Relaxed structures: amorphous SiO2/HfO2 with an oxide layer of 50% Pb and 50% Zr

Each slab has the added oxide between SiO2 below and HfO2 above. Learned potentials melted, quenched and relaxed it. DFT then relaxed only its middle, for up to 12 steps.

A slab (Hf24O108Pb4Si24Zr4), relaxed in r2SCAN:
164
Lattice="10.5 0 0 0 10.5 0 0 0 30" pbc="T T F"
O 4.413 2.258 5.484
O 3.94 5.146 5.534
O 2.058 3.404 5.673
O 4.41 7.723 5.788
O 2.868 0.084 5.945
O 1.858 6.798 5.943
O 5.436 10.142 5.875
Si 3.628 3.621 6.018
O 9.622 7.086 5.992
O 7.02 7.79 6.15
Si 4.308 0.776 6.233
O 0.536 1.276 6.181
Si 3.434 6.524 6.27
Si 5.616 8.594 6.439
O 0.703 9.109 6.362
O 10.113 3.799 6.514
Si 0.883 2.815 6.602
O 7.891 5.193 6.623
Si 0.564 7.515 6.62
Si 8.194 6.815 6.744
Si 1.424 10.497 6.681
O 8.135 2.381 7.335
Si 8.693 3.921 7.287
O 3.928 3.719 7.607
O 4.317 1.161 7.824
O 3.536 6.479 7.88
O 1.507 2.741 8.118
O 5.439 8.671 8.056
O 0.491 7.145 8.216
O 1.609 0.13 8.303
O 8.406 7.182 8.324
O 6.822 0.281 8.352
Si 7.302 1.797 8.619
Si 4.563 2.6 8.561
O 6.127 2.892 8.659
O 8.848 4.271 8.848
Si 1.221 1.483 9.105
Si 6.03 9.64 9.206
O 10.135 1.548 9.308
Si 9.74 7.282 9.263
Si 3.646 6.542 9.462
O 5.225 6.564 9.931
O 9.84 8.74 9.968
O 4.093 2.653 10.078
O 2.762 7.761 10.115
O 7.816 1.712 10.168
O 3.043 5.205 10.165
O 7.064 8.939 10.23
O 4.813 10.157 10.167
Si 8.82 4.691 10.4
O 9.689 6.092 10.402
O 1.863 1.58 10.591
Si 9.34 1.794 10.687
O 7.297 5.016 10.887
O 9.463 3.372 11.199
Si 6.026 5.978 11.234
Si 3.17 2.231 11.313
Si 9.961 9.336 11.481
O 9.82 0.499 11.592
Si 2.358 7.966 11.696
Si 3.268 5.104 11.775
Si 7.096 8.708 11.846
Si 4.548 10.124 11.778
O 0.903 8.7 11.973
O 4.881 5.18 12.091
O 6.564 7.212 12.127
O 3.94 1.091 12.19
O 2.813 3.578 12.179
O 3.492 8.993 12.246
O 8.643 8.845 12.307
O 2.508 6.452 12.367
O 6.01 9.795 12.467
O 8.144 5.728 14.808
Pb 6.315 4.543 14.937
O 8.083 10.223 15.031
Pb 5.919 0.511 15.19
Pb 9.838 1.196 15.261
O 5.092 6.141 15.654
O 4.96 9.206 15.715
O 8.306 2.537 15.982
O 9.765 8 16.494
Zr 8.48 6.205 16.621
O 2.801 7.352 16.819
Zr 4.91 7.628 16.83
Hf 8.303 9.388 16.826
O 7.102 7.755 16.967
O 7.144 4.719 17.245
O 9.893 0.136 17.296
O 6.816 0.431 17.402
O 10.331 5.611 17.361
Zr 1.01 7.403 17.446
Zr 7.479 2.546 17.714
Pb 3.172 4.647 18.442
O 5.739 3.256 18.754
O 1.357 8.94 18.866
O 4.804 8.927 18.922
O 1.13 3.643 18.978
O 5.109 6.256 18.956
O 8.361 9.196 19.019
O 8.537 3.77 19.087
O 1.485 0.963 19.219
O 8.328 1.269 19.214
O 1.398 6.34 19.188
O 8.415 6.348 19.156
O 4.789 0.931 19.262
Hf 10.23 5.012 19.445
Hf 6.726 5.061 19.392
Hf 10.176 10.394 19.357
Hf 6.527 10.29 19.459
Hf 3.144 10.276 19.551
O 3.317 3.518 20.422
Hf 5.011 2.448 20.64
Hf 1.468 2.482 20.621
Hf 4.853 7.53 20.608
Hf 1.449 7.645 20.739
Hf 8.397 7.742 20.653
Hf 8.492 2.546 20.802
O 6.598 8.794 20.815
O 10.168 8.856 20.76
O 3.127 8.873 20.911
O 10.207 3.641 21.035
O 6.711 3.669 20.982
O 6.654 1.039 21.111
O 10.151 1.091 21.065
O 6.645 6.319 21.103
O 10.177 6.337 21.117
O 3.146 1.073 21.166
O 3.184 6.398 21.153
O 1.417 2.229 22.796
O 4.918 2.226 22.794
O 8.419 2.226 22.794
O 1.417 7.479 22.804
O 4.917 7.477 22.798
O 8.422 7.476 22.801
O 1.42 4.953 22.996
O 4.918 4.952 22.995
O 8.421 4.951 22.994
O 1.42 10.201 22.993
O 4.92 10.201 22.991
O 8.424 10.2 22.994
Hf 3.17 0.816 23.279
Hf 6.672 0.814 23.278
Hf 10.171 0.816 23.28
Hf 3.169 6.067 23.287
Hf 6.671 6.065 23.285
Hf 10.17 6.067 23.288
Hf 1.419 3.479 24.382
Hf 4.919 3.477 24.38
Hf 8.42 3.477 24.38
Hf 1.42 8.732 24.386
Hf 4.92 8.73 24.383
Hf 8.422 8.729 24.384
O 3.172 2.185 24.75
O 6.67 2.185 24.748
O 10.167 2.184 24.753
O 3.168 4.625 24.81
O 6.67 4.625 24.808
O 10.17 4.625 24.81
O 3.175 7.436 24.758
O 6.667 7.437 24.753
O 10.168 7.434 24.762
O 3.169 9.878 24.806
O 6.672 9.878 24.805
O 10.172 9.876 24.809

A slab (Hf24O108Pb4Si24Zr4), relaxed in r2SCAN:
164
Lattice="10.5 0 0 0 10.5 0 0 0 30" pbc="T T F"
O 0.461 9.756 5.452
O 0.655 1.933 5.557
O 9.621 7.134 5.647
O 3.019 0.403 5.885
O 9.746 4.379 5.951
Si 1.363 0.512 6.061
Si 9.87 8.713 6.145
O 8.379 9.39 6.135
Si 10.28 2.947 6.542
Si 9.252 5.818 6.595
O 5.738 10.232 6.564
Si 4.124 10.233 6.942
O 7.651 5.815 7
O 3.642 8.702 7.003
O 8.962 2.128 7.08
O 4.944 6.432 7.078
Si 7.14 9.61 7.192
O 2.16 6.698 7.541
O 0.056 8.493 7.598
O 1.25 0.537 7.678
Si 3.674 7.267 7.713
Si 6.43 6.566 7.793
O 0.745 3.134 7.857
O 6.796 8.162 7.856
O 10.139 5.967 7.951
Si 0.728 7.141 8.194
O 7.773 0.113 8.306
O 4.055 0.388 8.435
Si 8.644 1.46 8.532
Si 0.999 1.764 8.714
O 6.143 5.999 9.314
O 3.961 7.389 9.308
O 10.049 1.338 9.366
O 7.639 2.351 9.472
O 2.284 1.939 9.641
Si 3.755 1.237 9.783
O 4.963 2.31 9.798
O 0.906 7.173 9.786
Si 5.196 7.011 10.283
Pb 8.493 7.624 10.448
Si 6.403 2.187 10.545
O 5.93 8.388 10.795
O 3.823 0.362 11.12
O 6.53 0.695 11.218
O 9.916 5.627 11.283
Si 0.872 6.434 11.262
O 4.928 5.928 11.439
O 6.37 3.474 11.536
O 2.091 5.545 11.733
O 8.124 9.215 11.802
Si 6.569 9.654 11.821
O 7.479 5.756 12.107
Si 6.051 4.92 12.208
O 0.6 7.735 12.186
O 1.657 0.998 12.43
Si 2.988 0.157 12.538
O 2.8 9.019 12.533
Si 8.995 5.278 12.623
Pb 10.078 0.55 12.786
O 8.95 3.704 12.946
Si 1.641 8.246 13.342
O 5.926 9.53 13.268
Zr 3.244 5.202 13.463
O 5.264 4.886 13.582
O 9.478 6.181 13.818
O 3.877 0.438 13.867
O 2.835 3.375 13.933
O 2.235 6.995 14.18
O 0.76 9.337 14.182
Si 8.743 3.133 14.501
O 9.567 1.734 14.617
Si 5.009 10.003 14.604
O 7.184 3.066 14.833
O 4.494 8.652 15.349
O 9.677 4.015 15.505
O 5.913 0.403 15.607
Si 3.026 3.416 15.601
O 3.164 5.102 15.564
Zr 9.847 6.157 15.835
Si 0.458 9.232 15.849
O 9.721 8.198 15.915
O 4.423 2.859 16.148
O 1.705 2.873 16.315
O 0.27 0.213 16.405
Pb 6.469 7.792 16.405
O 1.813 8.607 16.426
Hf 6.306 2.219 16.479
Zr 2.951 6.984 16.523
Hf 10.322 2.224 16.678
O 8.174 5.875 16.774
O 1.038 5.945 16.885
O 8.292 2.115 17.102
O 4.89 6.436 17.206
O 6.371 3.814 18.152
O 10.143 3.797 18.268
Pb 8.368 10.367 18.303
O 6.086 1.235 18.418
Hf 8.245 4.819 18.48
O 6.115 8.911 18.452
O 10.417 1.307 18.59
O 2.783 6.58 18.558
O 10.348 9.048 18.614
O 3.095 9.159 18.638
O 3.071 1.195 18.749
O 3.054 4.099 18.708
Hf 4.846 5.135 18.844
Hf 1.209 5.154 18.904
Zr 1.39 10.335 19.023
Hf 4.686 10.345 19.072
O 9.737 6.124 19.206
O 6.851 6.072 19.314
Hf 6.533 2.41 20.083
Hf 10.018 2.488 20.161
Hf 3.043 2.61 20.163
O 8.244 3.629 20.188
Hf 3.023 7.784 20.209
Hf 6.399 7.818 20.171
Hf 10.155 7.833 20.168
O 4.908 3.62 20.34
O 1.201 3.648 20.358
O 8.263 8.401 20.395
O 8.265 1.102 20.518
O 4.658 6.379 20.521
O 1.345 6.377 20.616
O 1.389 8.966 20.585
O 4.727 8.97 20.605
O 1.276 1.118 20.672
O 4.844 1.106 20.673
O 3.029 2.218 22.288
O 6.531 2.219 22.288
O 10.032 2.217 22.291
O 3.032 7.468 22.286
O 6.535 7.47 22.285
O 10.035 7.47 22.284
O 3.032 4.942 22.483
O 6.53 4.941 22.483
O 10.029 4.942 22.485
O 3.031 10.191 22.481
O 6.534 10.193 22.482
O 10.031 10.19 22.484
Hf 1.281 0.805 22.772
Hf 4.782 0.806 22.77
Hf 8.283 0.807 22.773
Hf 1.281 6.055 22.768
Hf 4.782 6.057 22.769
Hf 8.279 6.055 22.771
Hf 3.031 3.469 23.873
Hf 6.529 3.469 23.873
Hf 10.03 3.469 23.874
Hf 3.031 8.72 23.87
Hf 6.532 8.72 23.87
Hf 10.032 8.717 23.872
O 1.281 2.174 24.245
O 4.781 2.173 24.243
O 8.283 2.175 24.245
O 1.281 7.424 24.239
O 4.784 7.425 24.241
O 8.282 7.424 24.241
O 1.281 4.615 24.296
O 4.781 4.615 24.297
O 8.278 4.615 24.299
O 1.282 9.865 24.298
O 4.781 9.865 24.295
O 8.281 9.866 24.3

A slab (Hf24O108Pb4Si24Zr4), relaxed in r2SCAN:
164
Lattice="10.5 0 0 0 10.5 0 0 0 30" pbc="T T F"
O 3.448 8.718 5.483
O 0.634 7.739 5.638
O 6.03 9.548 5.613
O 8.596 8.468 5.971
O 4.009 0.845 6.079
O 7.993 0.663 6.244
Si 2.166 7.961 6.209
Si 4.506 9.771 6.194
O 9.42 3.087 6.363
O 2.666 6.396 6.435
Si 7.485 9.611 6.386
O 3.148 3.468 6.546
O 9.349 5.873 6.454
Si 9.773 7.464 6.527
O 10.472 0.589 6.629
Si 9.185 1.55 6.922
Si 3.411 1.947 7.142
Si 2.521 4.906 7.143
Si 9.834 4.478 7.168
O 0.948 4.583 7.317
O 1.863 9.152 7.323
Si 1.078 0.036 7.684
O 2.069 1.305 7.8
O 4.611 9.432 7.792
O 7.209 9.273 7.948
O 10.144 7.732 8.104
O 4.399 2.02 8.439
O 8.902 1.745 8.523
O 3.348 5.159 8.5
O 9.188 4.302 8.657
Si 5.838 8.989 8.746
O 0.243 10.16 9.024
O 5.655 7.423 9.135
Si 9.387 2.935 9.538
Si 10.237 8.646 9.478
Si 4.295 2.038 10.029
O 0.412 3.281 10.081
Si 3.385 4.881 10.087
O 5.97 9.803 10.135
O 8.863 8.196 10.263
O 3.518 3.346 10.505
O 3.396 0.821 10.596
O 5.794 1.866 10.646
Si 5.766 6.752 10.647
O 1.974 5.383 10.718
O 4.699 5.559 10.681
O 9.926 5.77 10.657
O 0.776 8.517 10.751
O 8.648 2.532 10.902
O 7.279 6.236 10.897
Si 0.544 4.631 10.997
Si 8.779 6.808 11.185
Si 6.155 0.414 11.301
O 10.27 0.431 11.622
O 7.629 0.394 11.975
Si 8.969 1.367 12.014
O 5.319 7.61 12.003
Si 0.73 9.656 11.971
Si 3.427 0.487 12.21
O 2.312 9.813 12.283
O 5.038 0.139 12.462
O 0.423 4.318 12.563
O 9.092 7.011 12.764
O 2.98 1.657 13.22
Pb 1.129 6.785 13.19
O 0.169 8.991 13.313
O 9.192 2.062 13.416
Si 4.951 7.466 13.57
O 3.876 6.305 14.04
O 4.159 8.816 14.012
Pb 8.639 8.796 14.161
Zr 10.001 3.718 14.342
O 6.243 7.318 14.52
O 3.188 3.932 14.596
O 8.247 4.065 15.109
O 0.289 5.7 15.122
Zr 2.584 2.114 15.157
Si 3.712 5.231 15.297
O 1.978 8.182 15.281
O 0.69 2.553 15.379
Si 3.326 9.034 15.399
Pb 5.898 0.083 15.557
O 3.3 0.121 15.677
O 5.829 2.184 15.738
O 5.209 5.171 15.986
O 9.87 8.385 16.262
Zr 6.774 3.758 16.365
Zr 0.869 7.044 16.513
Hf 6.075 7.106 16.544
O 4.298 8.412 16.583
O 2.867 5.645 16.656
O 7.304 8.551 16.787
O 3.161 2.627 17.018
O 7.446 5.739 17.318
O 8.132 3.134 17.778
Hf 8.884 8.952 17.95
O 7.889 0.248 17.996
O 1.977 7.834 18.137
O 5.307 3.497 18.193
O 10.116 6.745 18.285
O 5.199 10.408 18.261
O 4.975 6.866 18.411
O 10.371 10.432 18.388
Hf 4.075 1.711 18.479
O 10.404 3.511 18.541
Hf 3.884 4.91 18.485
Hf 8.98 5.102 18.573
Hf 9.257 1.638 18.709
Hf 3.733 8.841 18.744
O 2.724 0.182 18.882
O 3.028 3.112 19.531
O 2.245 5.445 19.54
O 7.546 8.559 19.538
Hf 6.566 10.43 19.821
Hf 1.061 7.073 19.916
Pb 6.746 3.404 20.006
Hf 1.188 3.657 20.047
O 7.84 5.768 19.999
Hf 1.107 10.248 20.015
Hf 6.278 6.949 20.059
O 8.046 1.323 20.233
O 5.213 1.543 20.335
O 0.27 1.686 20.356
O 5.017 5.27 20.392
O 2.421 8.61 20.374
O 10.305 8.684 20.392
O 5.102 8.752 20.387
O 10.381 5.251 20.471
O 6.257 3.444 22.119
O 1.007 3.454 22.118
O 1.009 6.942 22.113
O 6.258 6.946 22.116
O 1.009 10.445 22.117
O 6.259 10.44 22.118
O 3.732 3.443 22.312
O 8.98 3.448 22.309
O 3.733 6.943 22.309
O 8.983 6.946 22.306
O 3.733 10.442 22.309
O 8.985 10.448 22.312
Hf 4.848 1.693 22.603
Hf 10.097 1.699 22.602
Hf 4.848 5.194 22.602
Hf 10.1 5.197 22.599
Hf 4.851 8.692 22.602
Hf 10.1 8.694 22.597
Hf 2.263 3.445 23.701
Hf 7.514 3.445 23.702
Hf 2.264 6.942 23.698
Hf 7.517 6.943 23.699
Hf 2.265 10.442 23.7
Hf 7.515 10.443 23.701
O 0.971 1.7 24.071
O 3.411 1.691 24.125
O 6.22 1.694 24.072
O 8.661 1.696 24.127
O 0.972 5.2 24.075
O 3.413 5.193 24.126
O 6.223 5.197 24.072
O 8.664 5.195 24.125
O 0.973 8.694 24.069
O 3.413 8.692 24.126
O 6.223 8.695 24.076
O 8.665 8.693 24.122

A slab (Hf24O108Pb4Si24Zr4), relaxed in r2SCAN:
164
Lattice="10.5 0 0 0 10.5 0 0 0 29" pbc="T T F"
O 0.962 0.732 5.114
O 6.463 9.793 5.06
O 8.982 10.395 5.121
O 3.79 0.089 5.342
O 8.366 7.775 5.298
O 9.45 2.54 5.362
O 7.145 3.904 5.441
Si 7.912 9.303 5.639
Si 9.97 1.032 5.721
O 9.337 5.275 5.671
O 4.889 5.607 5.744
O 4.597 8.189 5.788
Si 5.062 9.721 5.898
Si 2.286 0.317 5.978
O 4.737 3.018 5.984
Si 8.681 3.822 6.009
Si 5.747 4.28 6.176
Si 9.066 6.73 6.353
Si 4.341 6.861 6.649
O 0.046 7.358 6.683
O 1.889 9.407 6.689
O 2.49 1.681 6.851
O 2.732 6.909 6.994
Si 3.699 2.698 7.174
Si 1.471 7.931 7.247
O 9.979 0.842 7.337
O 7.829 9.237 7.273
O 5.452 10.163 7.437
O 8.748 3.639 7.629
O 8.011 6.479 7.613
O 3.157 4.156 7.714
O 6.177 4.528 7.727
O 5.326 6.929 7.959
Si 6.609 5.971 8.333
Si 6.807 9.943 8.327
O 4.516 2.015 8.393
O 0.675 4.201 8.353
O 7.794 0.663 8.829
Si 9.444 0.804 8.85
O 1.087 8.144 8.775
Si 9.721 3.733 8.926
Si 2.158 4.353 8.986
O 9.793 2.219 9.572
O 6.544 9.07 9.67
O 10.301 10.188 9.679
Si 3.711 1.951 9.851
O 2.471 3.045 9.894
O 6.812 5.593 9.898
O 2.261 5.731 9.856
Si 10.495 8.57 9.887
O 8.927 8.133 10.017
O 9.203 4.731 10.104
O 3.186 0.471 10.154
Si 7.739 8.872 10.835
Si 7.731 4.65 10.918
O 4.708 2.483 11.02
Si 2.083 6.852 11.055
O 0.677 7.705 11.069
O 7.706 3.034 11.221
O 3.28 7.915 11.31
Pb 4.577 9.752 11.306
O 8.107 10.3 11.476
O 7.126 7.961 11.988
Zr 8.601 1.553 12.255
O 7.384 5.243 12.379
O 2.128 6.111 12.511
Si 4.421 2.527 12.631
O 0.027 1.263 12.707
Pb 1.203 3.89 12.712
O 2.884 1.999 12.924
O 4.638 4.032 13.206
O 5.493 1.523 13.277
O 1.388 8.905 13.426
Zr 1.652 0.319 13.527
O 5.125 7.216 13.451
Si 6.565 8.032 13.52
Hf 2.976 7.696 13.61
Zr 6.049 5.227 13.9
O 3.72 9.788 13.873
O 6.532 9.557 13.991
O 8.105 1.85 14.118
O 7.405 7.085 14.532
Hf 5.145 0.307 14.845
O 1.154 4.043 14.789
O 7.418 4.22 15.149
O 2.848 6.619 15.215
O 1.613 0.461 15.491
Si 7.869 2.68 15.501
O 3.914 1.789 15.81
O 5.493 5.744 15.892
O 6.558 1.941 16.212
O 9.543 5.777 16.186
Pb 8.198 9.755 16.178
O 9.29 2.685 16.307
Zr 7.661 6.155 16.441
Si 2.483 1.372 16.494
Hf 0.325 4.351 16.496
O 5.57 9.743 16.526
Hf 3.688 5.86 16.807
O 1.432 2.454 17.1
O 8.086 7.927 17.439
O 1.85 5.148 17.691
O 3.647 7.578 17.748
O 3.246 0.647 17.8
Hf 5.19 2.212 17.831
O 4.12 3.934 17.837
O 8.566 0.631 17.946
Hf 10.185 1.879 18.308
O 7.201 5.571 18.319
Hf 4.696 9.231 18.308
O 9.789 3.964 18.383
O 0.681 0.186 18.741
O 5.678 0.489 18.91
O 6.718 2.81 18.931
O 5.965 8.192 19.297
Hf 2.649 4.012 19.377
Pb 1.882 7.482 19.439
Hf 8.163 4.207 19.468
Hf 7.796 7.607 19.456
Hf 7.527 0.71 19.61
Hf 2.278 0.781 19.661
O 1.196 2.56 19.677
O 3.759 2.351 19.93
O 3.372 9.465 19.941
O 8.93 2.205 20.049
O 3.294 5.779 20.043
O 8.53 9.399 20.032
O 8.909 5.998 20.134
O 2.365 0.623 21.711
O 7.618 0.629 21.697
O 2.366 4.113 21.718
O 7.618 4.125 21.697
O 2.368 7.611 21.711
O 7.62 7.623 21.695
O 4.889 0.625 21.895
O 10.143 0.625 21.907
O 4.891 4.123 21.901
O 10.144 4.123 21.91
O 4.892 7.621 21.891
O 10.146 7.626 21.902
Hf 3.771 2.373 22.197
Hf 9.028 2.375 22.189
Hf 3.773 5.871 22.196
Hf 9.029 5.875 22.185
Hf 3.775 9.371 22.188
Hf 9.03 9.375 22.186
Hf 1.111 0.621 23.298
Hf 6.359 0.626 23.28
Hf 1.109 4.12 23.302
Hf 6.363 4.125 23.282
Hf 1.111 7.62 23.296
Hf 6.362 7.624 23.277
O 7.65 5.879 23.649
O 7.65 9.376 23.647
O 2.402 2.365 23.675
O 5.21 2.375 23.716
O 7.649 2.379 23.654
O 10.459 2.372 23.726
O 2.401 5.87 23.67
O 5.211 5.878 23.716
O 10.458 5.875 23.722
O 2.402 9.366 23.659
O 5.211 9.375 23.71
O 10.46 9.373 23.724

A slab (Hf24O108Pb4Si24Zr4), relaxed in r2SCAN:
164
Lattice="10.5 0 0 0 10.5 0 0 0 30" pbc="T T F"
O 3.967 4.629 5.467
O 3.258 1.998 5.703
O 1.226 3.705 5.759
O 4.621 7.228 5.8
Si 2.859 3.557 6.062
O 6.643 5.344 6.13
Si 5.016 5.669 6.214
O 9.648 1.973 6.531
O 9.304 4.615 6.51
O 6.356 9.007 6.465
O 3.869 9.921 6.519
O 8.404 7.239 6.568
Si 10.417 3.417 6.741
Si 4.815 8.59 6.734
O 8.76 9.915 6.692
Si 3.644 0.997 6.949
Si 8.084 5.656 6.895
Si 7.81 8.662 7.097
Si 8.967 0.831 7.48
O 5.014 1.647 7.538
O 2.965 3.715 7.674
O 4.716 5.544 7.792
O 7.546 1.38 8.038
O 2.458 1.23 8.092
O 0.539 3.223 8.26
O 4.599 8.04 8.264
O 2.336 6.853 8.448
O 8.011 5.58 8.524
Si 2.073 2.758 8.626
Si 6.07 1.26 8.685
Si 3.93 6.607 8.69
O 7.625 8.585 8.73
O 9.85 0.458 8.774
O 5.637 10.237 9.053
O 10.43 6.488 9.248
O 0.984 8.976 9.339
Si 1.237 7.404 9.481
Si 9.015 5.817 9.749
O 5.808 2.248 9.928
Si 6.731 9.325 9.868
Si 0.298 10.298 9.908
O 2.36 3.204 10.125
O 4.115 6.31 10.279
O 1.485 0.717 10.524
O 9.141 4.399 10.5
O 7.451 10.487 10.747
O 8.431 6.862 10.84
O 1.818 7.241 10.997
O 6.245 8.231 10.991
O 9.883 9.879 11.177
O 9.227 1.9 11.269
O 4.093 0.792 11.378
Si 5.099 2.146 11.383
Si 3.208 6.564 11.616
Si 8.712 0.417 11.674
O 4.178 3.446 11.746
Si 9.602 3.397 11.691
Si 2.392 3.572 11.733
Si 2.48 0.773 11.811
O 0.647 3.77 11.948
Si 7.172 7.119 11.855
O 2.595 5.173 12.243
O 6.404 5.803 12.246
O 2.281 2.149 12.629
O 6.183 2.109 12.556
Pb 0.017 6.236 12.578
O 2.317 9.98 12.749
O 3.758 7.509 12.779
O 8.779 3.769 13.08
O 7.838 7.882 13.148
Pb 4.861 9.449 13.108
O 8.517 0.205 13.225
Pb 5.834 4.082 13.535
O 0.396 7.835 14.127
Zr 8.843 9.107 14.422
Hf 1.723 9.228 14.585
Si 9.247 3.951 14.666
O 9.972 5.406 14.666
O 0.147 10.329 15.04
O 10.264 2.807 15.148
O 3.58 10.014 15.124
O 7.309 9.836 15.527
O 7.966 3.977 15.682
O 9.031 7.815 15.995
O 5.764 1.385 16.232
Pb 7.252 6.452 16.231
Zr 0.225 6.678 16.245
Hf 0.057 1.318 16.4
O 2.051 1.93 16.438
O 1.721 8.306 16.405
Zr 3.826 0.921 16.491
Si 7.122 0.527 16.597
O 1.51 5.059 16.601
O 8.504 1.395 16.748
O 9.382 5.51 17.36
Hf 8.564 3.707 17.796
Zr 2.004 3.74 17.852
O 6.785 4.883 18.031
O 3.678 10.113 18.027
O 0.406 10.466 18.015
O 6.772 10.312 18.076
O 0.001 2.682 18.167
O 3.77 4.809 18.173
O 6.771 7.483 18.231
O 3.813 2.233 18.259
O 0.292 7.392 18.282
O 3.573 7.611 18.439
Hf 1.77 8.719 18.477
O 7.03 2.494 18.561
Hf 5.289 8.711 18.733
Hf 5.321 3.637 18.786
O 1.599 4.952 19.518
Hf 0.294 1.092 19.706
O 8.781 4.742 19.71
Hf 3.546 0.851 19.847
Hf 6.933 0.966 19.815
Hf 3.439 6.084 19.786
Hf 7.106 6.14 19.766
Hf 10.371 6.109 19.782
O 1.892 10.157 19.991
O 5.267 10.159 20.131
O 8.861 1.455 20.191
O 1.9 2.207 20.211
O 5.314 4.965 20.213
O 5.281 2.183 20.327
O 8.76 7.306 20.314
O 1.798 7.404 20.287
O 5.324 7.452 20.309
O 0.06 0.969 21.934
O 3.565 0.97 21.939
O 7.062 0.972 21.937
O 0.063 6.219 21.934
O 3.564 6.22 21.937
O 7.058 6.22 21.939
O 0.064 3.495 22.129
O 3.566 3.497 22.13
O 7.059 3.497 22.131
O 0.063 8.746 22.129
O 3.565 8.746 22.13
O 7.061 8.748 22.128
Hf 1.815 2.381 22.417
Hf 5.312 2.379 22.421
Hf 8.811 2.381 22.419
Hf 1.813 7.632 22.416
Hf 5.313 7.63 22.419
Hf 8.812 7.632 22.418
Hf 0.064 4.966 23.517
Hf 3.565 4.966 23.52
Hf 7.062 4.965 23.523
Hf 0.064 10.219 23.518
Hf 3.565 10.216 23.521
Hf 7.063 10.217 23.521
O 1.809 1.012 23.891
O 5.317 1.01 23.897
O 8.815 1.011 23.893
O 1.816 3.818 23.944
O 8.812 3.817 23.945
O 1.81 6.26 23.887
O 5.313 6.259 23.895
O 8.815 6.258 23.888
O 1.815 9.071 23.942
O 5.314 9.067 23.948
O 8.812 9.069 23.944
O 5.311 3.816 23.952

A slab (Hf24O108Pb4Si24Zr4), relaxed in r2SCAN:
164
Lattice="10.5 0 0 0 10.5 0 0 0 30" pbc="T T F"
O 2.502 4.258 5.369
O 5.231 5.897 5.592
O 10.445 3.09 5.788
Si 3.899 4.96 6.019
O 7.493 2.953 6.213
O 7.966 6.501 6.248
O 4.702 3.563 6.347
Si 1.437 3.488 6.383
Si 9.06 3.06 6.728
Si 6.396 6.218 6.735
O 0.376 6.528 6.761
O 2.119 2.193 7.047
O 3.147 6.063 6.992
Si 6.14 3.351 7.096
Si 9.309 6.097 7.131
O 9.16 4.525 7.373
O 5.918 7.503 7.591
O 1.319 4.409 7.742
O 6.425 4.864 7.673
Si 1.668 5.991 7.682
O 9.197 1.808 7.762
O 5.834 2.175 8.165
O 5.696 10.062 8.33
O 3.481 0.656 8.411
Si 2.323 1.757 8.599
O 9.209 6.753 8.579
Si 5.029 0.92 8.83
Si 6.169 8.598 8.751
O 7.749 8.847 8.942
O 0.892 1.212 9.121
Si 9.854 1.72 9.244
O 1.892 6.64 9.161
Si 8.964 7.997 9.547
O 10.426 8.681 9.486
O 3.037 2.824 9.661
O 9.94 3.113 10.04
Si 1.312 7.944 9.961
O 5.356 8.134 10.079
O 2.459 9.005 10.078
O 5.059 1.265 10.425
O 9.263 0.729 10.452
O 9.046 5.229 10.764
O 6.433 5.887 10.8
Si 3.901 2.297 10.945
O 8.438 7.628 11.06
Si 5.266 6.935 11.209
Si 10.075 4.112 11.32
Si 7.918 6.12 11.441
O 3.763 6.421 11.415
O 0.78 7.269 11.437
O 1.091 4.618 11.56
O 2.9 1.311 11.77
Pb 3.601 9.436 11.839
Si 10.018 0.551 11.889
O 0.561 9.806 11.947
O 4.467 3.361 12.009
O 0.467 1.797 12.314
O 5.701 7.689 12.591
Zr 2.216 5.841 12.66
Si 0.637 8.364 12.686
O 9.429 3.732 12.78
Si 1.905 1.712 13.024
O 7.779 5.719 13.006
O 9.025 0.326 13.156
O 2.08 8.024 13.32
O 7.018 3.071 13.463
O 2.416 3.153 13.549
Si 4.037 3.501 13.613
Si 8.13 4.231 13.627
O 9.827 8.332 13.645
O 5.432 0.045 13.72
O 3.966 5.085 13.928
O 2.202 0.578 14.115
Zr 5.998 8.595 14.309
O 1.16 5.81 14.356
Si 9.213 9.7 14.386
Hf 6.712 1.424 14.566
O 4.7 2.417 14.632
O 7.65 9.669 14.771
O 8.31 4.507 15.223
Zr 3.875 0.331 15.263
O 4.235 8.84 15.277
O 6.677 7.179 15.575
O 8.22 1.78 15.71
O 0.424 3.683 15.745
O 10.13 9.932 15.663
Si 0.762 5.257 15.822
Pb 4.231 6.305 16.025
O 5.767 0.567 16.313
O 10.041 6.171 16.502
Pb 0.979 8.426 16.502
Hf 7.794 5.925 16.643
Hf 9.392 2.951 16.715
O 2.065 5.445 16.82
O 3.122 0.795 17.037
O 5.974 5.293 17.368
O 9.963 1.5 17.881
O 8.366 4.224 17.915
Zr 5.848 10.156 18.118
O 4.542 8.758 18.363
O 3.814 3.746 18.459
O 8.162 6.819 18.454
O 0.446 3.876 18.618
O 0.38 9.107 18.587
Hf 3.419 1.788 18.676
O 7.714 9.592 18.678
Hf 2.17 4.958 18.87
Hf 9.518 10.487 18.99
O 5.147 1.102 19.229
Hf 5.318 5.094 19.229
Hf 9.518 5.372 19.238
O 0.822 6.431 19.198
O 3.643 6.267 19.407
O 1.918 1.35 19.772
Pb 7.44 2.323 20.241
O 6.002 6.744 20.165
Hf 7.658 7.938 20.225
Hf 4.291 8.06 20.247
Hf 0.527 2.642 20.337
Hf 0.538 8.024 20.342
O 9.632 1.229 20.523
O 6.001 4.006 20.669
O 9.327 3.978 20.695
O 2.074 4.084 20.692
O 9.288 6.734 20.7
O 2.404 8.775 20.679
O 5.938 9.211 20.707
O 9.368 9.207 20.725
O 0.615 2.759 22.403
O 4.113 2.759 22.403
O 7.615 2.761 22.402
O 0.616 8.009 22.405
O 4.114 8.009 22.406
O 7.618 8.01 22.405
O 0.619 0.035 22.599
O 4.119 0.034 22.599
O 7.619 0.036 22.596
O 0.621 5.286 22.599
O 4.12 5.285 22.599
O 7.62 5.287 22.597
Hf 2.369 4.17 22.889
Hf 5.87 4.172 22.887
Hf 9.37 4.173 22.887
Hf 2.368 9.421 22.89
Hf 5.869 9.422 22.888
Hf 9.368 9.422 22.889
Hf 0.619 1.508 23.987
Hf 4.12 1.508 23.987
Hf 7.62 1.508 23.985
Hf 0.621 6.757 23.989
Hf 4.121 6.755 23.989
Hf 7.621 6.757 23.988
O 2.37 0.359 24.413
O 5.871 0.36 24.412
O 9.369 0.36 24.413
O 2.365 2.8 24.362
O 5.867 2.802 24.358
O 9.366 2.802 24.358
O 2.372 5.609 24.414
O 5.872 5.61 24.413
O 9.37 5.61 24.413
O 2.366 8.05 24.364
O 5.867 8.051 24.361
O 9.369 8.052 24.362
